Relaxed structures: P63/mmc Mg(10-11) on Pm-3m TiRu(110)

5 cells of Mg(10-11) on 7 of TiRu(110), with [1-10-1] along [1-1-2]; the film is strained by +1.4% and −1.2% in the plane and −0.1% along its normal. The learned potential PET-MAD placed the film on the substrate, for up to three pairs of terminations. DFT then relaxed up to 6 Å on each side of the interface, with the rest of the substrate held and the rest of the film rigid, and the same atoms of each slab alone.

The interface (Mg50Ru42Ti42), relaxed in r2SCAN+rVV10:
134
Lattice="-6.1272 4.3326 0 -9.1908 -8.6652 0 0 0 38.4" pbc="T T F"
Ti -12.249 -6.498 7.671
Ti -9.185 -6.499 7.671
Ti -12.249 -2.166 7.671
Ti -9.185 -2.166 7.671
Ti -6.121 -2.166 7.671
Ti -3.058 -2.166 7.671
Ti -6.121 2.167 7.671
Ru -13.777 -4.335 7.838
Ru -10.714 -4.335 7.838
Ru -7.65 -4.335 7.838
Ru -10.714 -0.003 7.838
Ru -7.65 -0.003 7.838
Ru -4.587 -0.003 7.838
Ru -1.523 -0.003 7.838
Ti -15.314 -4.333 9.799
Ti -12.25 -4.333 9.799
Ti -9.187 -4.333 9.799
Ti -6.123 -4.333 9.799
Ti -9.187 -0.001 9.799
Ti -6.123 -0.001 9.799
Ti -3.059 -0.001 9.799
Ru -10.72 -6.5 9.866
Ru -7.657 -6.5 9.866
Ru -10.72 -2.167 9.866
Ru -7.657 -2.167 9.866
Ru -4.593 -2.167 9.866
Ru -7.657 2.165 9.866
Ru -4.593 2.165 9.866
Ti -9.193 -6.5 12.011
Ru -13.785 -4.333 12.036
Ru -10.721 -4.333 12.036
Ru -7.658 -4.333 12.036
Ti -12.256 -2.167 12.011
Ti -9.192 -2.167 12.011
Ti -6.129 -2.167 12.011
Ti -3.065 -2.167 12.011
Ru -10.721 -0.001 12.036
Ru -7.658 -0.001 12.036
Ru -4.594 -0.001 12.036
Ru -1.531 0 12.036
Ti -6.129 2.166 12.011
Ti -3.065 2.166 12.011
Ti -9.188 -8.649 14.177
Ru -10.72 -6.497 14.187
Ru -7.657 -6.5 14.185
Ti -12.251 -4.332 14.184
Ti -9.186 -4.347 14.184
Ti -6.128 -4.342 14.171
Ru -10.717 -2.178 14.182
Ru -7.656 -2.173 14.171
Ru -4.594 -2.17 14.165
Ti -9.193 -0.008 14.164
Ti -6.125 -0.002 14.159
Ti -3.058 0.01 14.168
Ru -7.659 2.173 14.17
Ru -4.593 2.175 14.175
Ru -13.783 -4.324 16.345
Ti -6.123 -2.193 16.344
Ti -3.069 -2.152 16.334
Ru -10.703 -0.014 16.324
Ru -7.658 -0.002 16.303
Ru -4.603 0.008 16.298
Ti -6.136 2.196 16.326
Ti -12.242 -6.494 16.378
Ti -9.192 -6.506 16.413
Ru -10.71 -4.356 16.369
Ru -7.637 -4.341 16.35
Ti -12.243 -2.167 16.375
Ti -9.174 -2.196 16.361
Ru -1.54 0.018 16.358
Ru -10.667 -2.188 18.445
Ru -4.598 -2.154 18.401
Ti -9.128 0 18.426
Ti -6.155 0.038 18.376
Ru -7.721 2.193 18.442
Ru -4.644 2.163 18.401
Ru -7.604 -6.488 18.453
Ti -12.246 -4.337 18.524
Ru -7.607 -2.188 18.472
Ti -3.187 0.001 18.502
Ti -6.122 4.258 18.548
Ru -10.736 -6.516 18.584
Ti -9.104 -4.339 18.553
Ti -5.981 -4.314 18.554
Mg -8.922 -6.915 20.735
Mg -12.17 -2.3 20.73
Mg -9.165 -1.729 20.734
Mg -6.022 -1.433 20.743
Mg -3.419 -2.773 20.827
Mg -6.391 1.797 20.751
Mg -3.528 2.477 20.816
Mg -1.902 -0.129 21.007
Mg -7.368 -4.05 21.106
Mg -10.369 -4.506 21.158
Mg -10.997 -0.733 23.1
Mg -7.871 -0.004 23.097
Mg -4.772 0.704 23.112
Mg -10.988 -6.88 23.304
Mg -5.719 3.802 23.277
Mg -7.963 -6.011 23.355
Mg -11.967 -3.885 23.581
Mg -8.882 -3.007 23.601
Mg -5.765 -2.231 23.63
Mg -2.652 -1.419 23.622
Mg -9.89 -5.255 25.643
Mg -6.827 -4.388 25.643
Mg -3.763 -3.522 25.643
Mg -6.827 1.677 25.643
Mg -3.763 2.544 25.643
Mg -13.774 -3.106 26.045
Mg -10.71 -2.239 26.045
Mg -7.647 -1.373 26.045
Mg -4.583 -0.506 26.045
Mg -1.52 0.36 26.045
Mg -11.765 -4.452 28.041
Mg -8.701 -3.585 28.041
Mg -5.638 -2.718 28.041
Mg -2.574 -1.852 28.041
Mg -5.637 3.347 28.041
Mg -9.51 -6.631 28.477
Mg -6.446 -5.764 28.477
Mg -9.51 -0.565 28.477
Mg -6.446 0.302 28.477
Mg -3.382 1.168 28.477
Mg -13.637 -3.657 30.496
Mg -10.573 -2.79 30.496
Mg -7.509 -1.924 30.496
Mg -4.446 -1.057 30.496
Mg -1.382 -0.19 30.496
Mg -11.376 -5.8 30.859
Mg -8.312 -4.934 30.859
Mg -5.248 -4.067 30.859
Mg -8.312 1.132 30.859
Mg -5.248 1.998 30.859

The strained slab of P63/mmc Mg(10-11) alone (Mg50), relaxed in r2SCAN+rVV10:
50
Lattice="-6.1272 4.3326 0 -9.1908 -8.6652 0 0 0 23.04" pbc="T T F"
Mg -9.135 -7.76 6.373
Mg -12.198 -2.561 6.373
Mg -9.135 -1.694 6.373
Mg -6.071 -0.828 6.373
Mg -3.008 0.039 6.373
Mg -12.992 -5.569 6.739
Mg -9.928 -4.702 6.739
Mg -6.865 -3.836 6.739
Mg -3.801 -2.969 6.739
Mg -6.865 2.23 6.739
Mg -10.996 -6.923 8.797
Mg -7.932 -6.057 8.797
Mg -10.996 -0.857 8.797
Mg -7.932 0.009 8.797
Mg -4.869 0.876 8.797
Mg -11.807 -3.911 9.228
Mg -8.743 -3.044 9.228
Mg -5.68 -2.178 9.228
Mg -2.616 -1.311 9.228
Mg -5.68 3.888 9.228
Mg -9.812 -5.273 11.318
Mg -6.749 -4.406 11.318
Mg -9.812 0.793 11.318
Mg -6.749 1.659 11.318
Mg -3.685 2.526 11.318
Mg -13.696 -3.123 11.72
Mg -10.633 -2.257 11.72
Mg -7.569 -1.39 11.72
Mg -4.505 -0.524 11.72
Mg -1.442 0.343 11.72
Mg -11.687 -4.469 13.716
Mg -8.623 -3.603 13.716
Mg -5.559 -2.736 13.716
Mg -2.496 -1.869 13.716
Mg -5.559 3.33 13.716
Mg -9.432 -6.648 14.152
Mg -6.368 -5.782 14.152
Mg -9.432 -0.582 14.152
Mg -6.368 0.284 14.152
Mg -3.304 1.151 14.152
Mg -13.559 -3.674 16.171
Mg -10.495 -2.808 16.171
Mg -7.431 -1.941 16.171
Mg -4.368 -1.075 16.171
Mg -1.304 -0.208 16.171
Mg -11.298 -5.818 16.534
Mg -8.234 -4.951 16.534
Mg -5.17 -4.085 16.534
Mg -8.234 1.114 16.534
Mg -5.17 1.981 16.534
